Relaxed structures: Fm-3m PbSe(100) on Fm-3m HfO2(111)

3 cells of PbSe(100) on 5 of HfO2(111), with [001] along [1-21]; the film is strained by +0.4% and −3.4% in the plane and +0.6% along its normal. The learned potential PET-MAD placed the film on the substrate, for up to three pairs of terminations. DFT then relaxed up to 6 Å on each side of the interface, with the rest of the substrate held and the rest of the film rigid, and the same atoms of each slab alone.

The strained slab of Fm-3m PbSe(100) alone (24 Pb and 24 Se atoms), relaxed in r2SCAN+rVV10:
48
Lattice="0 6.1702 0 -8.9059 -3.0851 0 0 0 34.56" pbc="T T F"
Se -7.188 0.216 6.52
Se -1.251 0.216 6.52
Se -4.221 3.302 6.52
Pb -4.214 0.277 6.569
Pb -7.184 3.365 6.57
Pb -1.246 3.365 6.57
Pb -7.185 0.245 9.462
Se -4.217 0.232 9.482
Pb -1.247 0.245 9.461
Se -7.185 3.317 9.482
Pb -4.216 3.331 9.462
Se -1.248 3.317 9.482
Se -7.189 0.246 12.64
Pb -4.22 0.246 12.64
Se -1.252 0.246 12.64
Pb -7.189 3.331 12.64
Se -4.22 3.331 12.64
Pb -1.252 3.331 12.64
Pb -7.189 0.246 15.732
Se -4.22 0.246 15.732
Pb -1.252 0.246 15.732
Se -7.189 3.331 15.732
Pb -4.22 3.331 15.732
Se -1.252 3.331 15.732
Se -7.189 0.246 18.824
Pb -4.22 0.246 18.824
Se -1.252 0.246 18.824
Pb -7.189 3.331 18.824
Se -4.22 3.331 18.824
Pb -1.252 3.331 18.824
Pb -7.189 0.246 21.916
Se -4.22 0.246 21.916
Pb -1.252 0.246 21.916
Se -7.189 3.331 21.916
Pb -4.22 3.331 21.916
Se -1.252 3.331 21.916
Se -7.185 0.232 25.111
Pb -4.218 0.239 25.126
Se -1.248 0.232 25.111
Pb -7.187 3.324 25.126
Se -4.216 3.317 25.111
Pb -1.249 3.324 25.126
Pb -7.185 0.248 28.007
Se -4.212 0.238 28.04
Pb -1.248 0.248 28.007
Se -7.18 3.323 28.04
Pb -4.216 3.334 28.007
Se -1.243 3.323 28.04
